Relaxed structures from a DFT study of Rh(C2H5)(CO)2 adsorbed on Rh(111)

They can include metastable forms and reference structures, such as a clean host or a free molecule. Learned potentials proposed many of the starting structures, and made any amorphous part.

A slab (C4H5O2Rh65), relaxed in rev-vdW-DF2 with the first 32 atoms held:
76
Lattice="10.7803 0 0 -5.3901 9.336 0 0 0 25" pbc="T T F"
Rh 0 1.556 6
Rh 2.695 1.556 6
Rh 5.39 1.556 6
Rh 8.085 1.556 6
Rh -1.347 3.89 6
Rh 1.347 3.89 6
Rh 4.043 3.89 6
Rh 6.738 3.89 6
Rh -2.695 6.224 6
Rh 0 6.224 6
Rh 2.695 6.224 6
Rh 5.39 6.224 6
Rh -4.043 8.558 6
Rh -1.348 8.558 6
Rh 1.348 8.558 6
Rh 4.043 8.558 6
Rh 1.347 0.778 8.2
Rh 4.043 0.778 8.2
Rh 6.738 0.778 8.2
Rh 9.433 0.778 8.2
Rh 0 3.112 8.2
Rh 2.695 3.112 8.2
Rh 5.39 3.112 8.2
Rh 8.085 3.112 8.2
Rh -1.347 5.446 8.2
Rh 1.347 5.446 8.2
Rh 4.043 5.446 8.2
Rh 6.738 5.446 8.2
Rh -2.695 7.78 8.2
Rh 0 7.78 8.2
Rh 2.695 7.78 8.2
Rh 5.39 7.78 8.2
Rh 8.063 0.003 10.37
Rh 10.776 0.002 10.365
Rh 1.35 2.328 10.369
Rh 4.048 2.33 10.371
Rh 6.734 2.339 10.36
Rh 9.423 2.337 10.355
Rh -0.01 4.674 10.363
Rh 2.692 4.669 10.362
Rh 5.386 4.663 10.367
Rh 8.081 4.67 10.368
Rh -1.357 7.017 10.385
Rh 1.339 7.011 10.366
Rh 4.036 7.003 10.365
Rh 6.736 7.002 10.364
Rh -2.69 9.33 10.384
Rh 0.004 9.33 10.357
Rh -0.013 1.56 12.535
Rh 2.672 1.571 12.549
Rh 5.349 1.553 12.548
Rh -1.328 3.902 12.523
Rh 1.335 3.89 12.527
Rh 3.992 3.916 12.529
Rh -2.732 6.202 12.533
Rh 0.001 6.199 12.523
Rh 2.684 6.231 12.531
Rh 5.374 6.224 12.532
Rh -4.086 8.559 12.528
Rh 4.026 8.559 12.529
Rh 8.118 1.54 12.601
Rh 6.718 3.916 12.628
Rh 1.335 8.532 12.564
Rh -1.391 8.526 12.692
C 6.741 2.347 13.881
C -1.449 8.204 14.642
Rh 5.252 0.312 14.787
O 6.625 2.123 15.089
O -1.968 7.469 15.417
H 1.148 7.444 15.607
H 2.239 8.908 15.641
C 1.232 8.515 15.813
H 5.006 0.41 16.688
C 0.498 9.046 16.999
H 6.49 0.375 17.63
H -0.033 8.276 17.573

A slab (C4H5O2Rh65), relaxed in rev-vdW-DF2 with the first 32 atoms held:
76
Lattice="10.7803 0 0 -5.3901 9.336 0 0 0 25" pbc="T T F"
Rh 0 1.556 6
Rh 2.695 1.556 6
Rh 5.39 1.556 6
Rh 8.085 1.556 6
Rh -1.347 3.89 6
Rh 1.347 3.89 6
Rh 4.043 3.89 6
Rh 6.738 3.89 6
Rh -2.695 6.224 6
Rh 0 6.224 6
Rh 2.695 6.224 6
Rh 5.39 6.224 6
Rh -4.043 8.558 6
Rh -1.348 8.558 6
Rh 1.348 8.558 6
Rh 4.043 8.558 6
Rh 1.347 0.778 8.2
Rh 4.043 0.778 8.2
Rh 6.738 0.778 8.2
Rh 9.433 0.778 8.2
Rh 0 3.112 8.2
Rh 2.695 3.112 8.2
Rh 5.39 3.112 8.2
Rh 8.085 3.112 8.2
Rh -1.347 5.446 8.2
Rh 1.347 5.446 8.2
Rh 4.043 5.446 8.2
Rh 6.738 5.446 8.2
Rh -2.695 7.78 8.2
Rh 0 7.78 8.2
Rh 2.695 7.78 8.2
Rh 5.39 7.78 8.2
Rh 8.061 0.001 10.373
Rh 10.774 0.001 10.367
Rh 1.349 2.329 10.366
Rh 4.051 2.331 10.371
Rh 6.738 2.34 10.356
Rh 9.425 2.338 10.354
Rh -0.011 4.675 10.362
Rh 2.692 4.67 10.36
Rh 5.386 4.664 10.367
Rh 8.081 4.67 10.368
Rh -1.358 7.016 10.385
Rh 1.339 7.015 10.37
Rh 4.035 7.004 10.366
Rh 6.735 7.003 10.365
Rh -2.686 9.328 10.39
Rh 0.003 9.332 10.351
Rh -0.012 1.562 12.535
Rh 2.673 1.574 12.544
Rh 5.349 1.56 12.532
Rh -1.329 3.902 12.524
Rh 1.335 3.889 12.526
Rh 3.99 3.918 12.529
Rh -2.732 6.203 12.534
Rh -0.003 6.196 12.524
Rh 2.682 6.228 12.529
Rh 5.374 6.222 12.533
Rh -4.087 8.558 12.53
Rh 4.025 8.559 12.531
Rh 8.117 1.545 12.598
Rh 6.717 3.915 12.637
Rh 1.321 8.535 12.57
Rh -1.39 8.522 12.71
C 6.74 2.345 13.885
C -1.524 8.304 14.678
Rh 5.315 0.285 14.754
H 3.201 8.555 14.985
O 6.609 2.087 15.088
H 1.049 7.272 15.367
O -2.141 7.704 15.489
C 1.173 8.307 15.715
C 2.611 8.702 15.911
H 8.124 0.407 16.235
H 0.552 8.467 16.631
H 3.064 8.045 16.677

A slab (C4H5O2Rh65), relaxed in rev-vdW-DF2 with the first 32 atoms held:
76
Lattice="10.7803 0 0 -5.3901 9.336 0 0 0 25" pbc="T T F"
Rh 0 1.556 6
Rh 2.695 1.556 6
Rh 5.39 1.556 6
Rh 8.085 1.556 6
Rh -1.347 3.89 6
Rh 1.347 3.89 6
Rh 4.043 3.89 6
Rh 6.738 3.89 6
Rh -2.695 6.224 6
Rh 0 6.224 6
Rh 2.695 6.224 6
Rh 5.39 6.224 6
Rh -4.043 8.558 6
Rh -1.348 8.558 6
Rh 1.348 8.558 6
Rh 4.043 8.558 6
Rh 1.347 0.778 8.2
Rh 4.043 0.778 8.2
Rh 6.738 0.778 8.2
Rh 9.433 0.778 8.2
Rh 0 3.112 8.2
Rh 2.695 3.112 8.2
Rh 5.39 3.112 8.2
Rh 8.085 3.112 8.2
Rh -1.347 5.446 8.2
Rh 1.347 5.446 8.2
Rh 4.043 5.446 8.2
Rh 6.738 5.446 8.2
Rh -2.695 7.78 8.2
Rh 0 7.78 8.2
Rh 2.695 7.78 8.2
Rh 5.39 7.78 8.2
Rh 1.333 2.343 10.349
Rh -0.001 0.013 10.378
Rh 5.38 0.005 10.373
Rh 8.078 0.007 10.364
Rh -1.34 2.328 10.398
Rh 4.029 2.326 10.384
Rh 6.738 2.336 10.361
Rh -0.008 4.667 10.367
Rh 2.681 4.66 10.37
Rh 5.379 4.667 10.363
Rh 8.08 4.667 10.367
Rh -4.049 7.021 10.379
Rh -1.355 7 10.351
Rh 1.336 7.007 10.363
Rh 4.036 7.011 10.361
Rh -2.704 9.334 10.36
Rh 8.028 1.561 12.535
Rh -1.379 3.924 12.535
Rh 1.333 3.897 12.539
Rh 4.027 3.931 12.537
Rh 6.713 3.898 12.526
Rh -2.705 6.24 12.526
Rh -0.014 6.235 12.529
Rh 2.681 6.221 12.527
Rh 5.381 6.228 12.525
Rh 1.363 8.538 12.535
Rh 4.015 8.539 12.522
Rh 2.678 1.564 12.557
Rh 5.389 1.569 12.639
Rh -4.072 8.542 12.578
Rh -1.341 8.539 12.611
Rh -0.068 1.571 12.676
C 4.064 0.775 13.931
C -0.385 1.448 14.625
Rh 1.519 1.038 14.777
O 3.799 0.771 15.13
O 9.502 1.528 15.404
H 5.646 8.167 15.628
H -3.321 7.963 15.655
C -4.167 8.637 15.827
H 1.499 1.315 16.696
C 1.318 0.209 17.009
H 2.19 0.011 17.645
H 0.384 0.292 17.579

A slab (C4H5O2Rh65), relaxed in rev-vdW-DF2 with the first 32 atoms held:
76
Lattice="10.7803 0 0 -5.3901 9.336 0 0 0 25" pbc="T T F"
Rh 0 1.556 6
Rh 2.695 1.556 6
Rh 5.39 1.556 6
Rh 8.085 1.556 6
Rh -1.347 3.89 6
Rh 1.347 3.89 6
Rh 4.043 3.89 6
Rh 6.738 3.89 6
Rh -2.695 6.224 6
Rh 0 6.224 6
Rh 2.695 6.224 6
Rh 5.39 6.224 6
Rh -4.043 8.558 6
Rh -1.348 8.558 6
Rh 1.348 8.558 6
Rh 4.043 8.558 6
Rh 1.347 0.778 8.2
Rh 4.043 0.778 8.2
Rh 6.738 0.778 8.2
Rh 9.433 0.778 8.2
Rh 0 3.112 8.2
Rh 2.695 3.112 8.2
Rh 5.39 3.112 8.2
Rh 8.085 3.112 8.2
Rh -1.347 5.446 8.2
Rh 1.347 5.446 8.2
Rh 4.043 5.446 8.2
Rh 6.738 5.446 8.2
Rh -2.695 7.78 8.2
Rh 0 7.78 8.2
Rh 2.695 7.78 8.2
Rh 5.39 7.78 8.2
Rh 5.367 0.002 10.374
Rh 8.08 0.002 10.366
Rh 1.355 2.331 10.37
Rh 4.043 2.341 10.355
Rh 6.729 2.337 10.355
Rh 9.434 2.328 10.366
Rh -0.004 4.672 10.362
Rh 2.691 4.665 10.367
Rh 5.386 4.67 10.368
Rh 8.075 4.675 10.362
Rh -4.051 7.016 10.386
Rh -1.356 7.016 10.369
Rh 1.34 7.005 10.366
Rh 4.04 7.003 10.364
Rh -5.381 9.328 10.391
Rh -2.691 9.332 10.352
Rh -0.02 1.573 12.546
Rh 2.654 1.559 12.529
Rh 8.072 1.56 12.535
Rh -1.361 3.888 12.525
Rh 1.295 3.918 12.528
Rh 6.757 3.901 12.524
Rh -2.702 6.195 12.52
Rh -0.011 6.23 12.53
Rh 2.679 6.223 12.533
Rh 5.352 6.203 12.533
Rh 1.33 8.559 12.529
Rh 3.997 8.558 12.53
Rh 5.421 1.543 12.601
Rh 4.022 3.917 12.635
Rh -1.369 8.54 12.577
Rh -4.086 8.522 12.707
C 4.042 2.35 13.882
C -4.19 8.273 14.683
Rh 2.603 0.287 14.753
H -0.8 6.683 14.939
O 3.908 2.092 15.084
O 5.985 7.642 15.482
H -0.444 9.067 15.681
C -1.313 7.065 15.843
C -1.411 8.563 15.831
H -2.292 6.572 15.922
H -0.703 6.742 16.707
H -1.909 8.966 16.748
